Relaxed crystal structures

EuAu2Hg (Cmcm), relaxed in r2SCAN:
{"group": "Cmcm", "cell": {"a": 6.847, "b": 11.234, "c": 4.806}, "sites": [["Eu", "4c", 0, 0.1531, 0.25], ["Au", "8g", 0.2259, 0.4204, 0.25], ["Hg", "4c", 0, 0.6564, 0.25]]}

EuAuHg2 (Cmcm), relaxed in r2SCAN:
{"group": "Cmcm", "cell": {"a": 6.391, "b": 12.595, "c": 4.874}, "sites": [["Eu", "4c", 0, 0.1948, 0.25], ["Au", "4c", 0, 0.6437, 0.25], ["Hg", "8g", 0.2495, 0.4269, 0.25]]}

GdCdIn2 (Cmcm), relaxed in r2SCAN:
{"group": "Cmcm", "cell": {"a": 6.752, "b": 11.212, "c": 5.163}, "sites": [["Gd", "4c", 0, 0.1609, 0.25], ["Cd", "4c", 0, 0.6647, 0.25], ["In", "8g", 0.2331, 0.4159, 0.25]]}

NbNi2Ir (Cmcm), relaxed in r2SCAN:
{"group": "Cmcm", "cell": {"a": 5.306, "b": 9.174, "c": 4.286}, "sites": [["Nb", "4c", 0, 0.1678, 0.25], ["Ni", "8g", 0.249, 0.4222, 0.25], ["Ir", "4c", 0, 0.6609, 0.25]]}

GdHgCd2 (Cmcm), relaxed in r2SCAN:
{"group": "Cmcm", "cell": {"a": 6.394, "b": 12.136, "c": 4.873}, "sites": [["Gd", "4c", 0, 0.1908, 0.25], ["Hg", "4c", 0, 0.6509, 0.25], ["Cd", "8g", 0.2593, 0.4313, 0.25]]}

CaHgCd2 (Cmcm), relaxed in r2SCAN:
{"group": "Cmcm", "cell": {"a": 6.259, "b": 12.875, "c": 4.849}, "sites": [["Ca", "4c", 0, 0.2019, 0.25], ["Hg", "4c", 0, 0.6376, 0.25], ["Cd", "8g", 0.263, 0.433, 0.25]]}

YHgCd2 (Cmcm), relaxed in r2SCAN:
{"group": "Cmcm", "cell": {"a": 6.343, "b": 12.035, "c": 4.856}, "sites": [["Y", "4c", 0, 0.1904, 0.25], ["Hg", "4c", 0, 0.6529, 0.25], ["Cd", "8g", 0.2587, 0.4307, 0.25]]}
